Computed properties of Cr5Ga2C3 (R-3m)

This crystal was modelled from V5Ga2C3 (R-3m; itself a constructed crystal) by replacing V by Cr.

How was it computed?
VASP relaxed the cell in r2SCAN, with PBE PAW potentials (C, Cr, Ga_d), a 520 eV cutoff, Gaussian smearing of 0.1 eV. A copy was also relaxed with PBEsol (VASP), the machine-learned potential PET-OMat-S and SG4 (VASP).

Computing times, on virtual CPUs of a shared AMD EPYC server
Method | k-points | One run
r2SCAN (VASP) | 11×11×11 | 7.3 min on 4 CPUs
PBEsol (VASP) | 11×11×11 | 2.1 min on 8 CPUs
SG4 (VASP) | 11×11×11 | 2.8 min on 6 CPUs
PET-OMat-S | n/a | under 1 s on 1 CPU
One run is the wall time to compute the 10-atom cell from scratch, at fixed geometry with those k-points, plus any analysis of its bands, orbitals and charges, which differs between methods.

The properties listed below are for a state with no moment on Cr. The formation energy's elemental references include diamond-cubic C. SG4 is a GGA for solids, built on the semiclassical atom's expansion to fourth order. The density of states is a broadened average over interpolated bands, and can be 20% or more from the value at the Fermi level itself.

Where are the atoms?
Trigonal, R-3m (No. 166, hexagonal axes), with a = 2.870 Å, c = 44.131 Å
C 3b (0, 0, 1/2), 6c (0, 0, 0.3608)
Cr 3a (0, 0, 0), 6c (0, 0, 0.1905), 6c (0, 0, 0.2835)
Ga 6c (0, 0, 0.0968)

What does the calculation predict?
Property | Method and value
Formation energy (eV/atom) | r2SCAN gives 0.035, PBEsol gives −0.156, PET-OMat-S gives −0.136
Volume per atom (Å³) | r2SCAN gives 10.49, PBEsol gives 10.28, PET-OMat-S gives 10.69, SG4 gives 10.27
Bulk modulus (GPa) | PET-OMat-S gives 171
Density of states at E_F (states/eV per atom) | r2SCAN gives 0.95, PBEsol gives 1.00, SG4 gives 0.99

It has no band gap in r2SCAN, and the states at the Fermi level are mainly Cr d.

What is known of its stability?
At 0 K, PET-OMat-S finds no imaginary vibration in a supercell of 40 atoms. In r2SCAN it is unstable against its elements.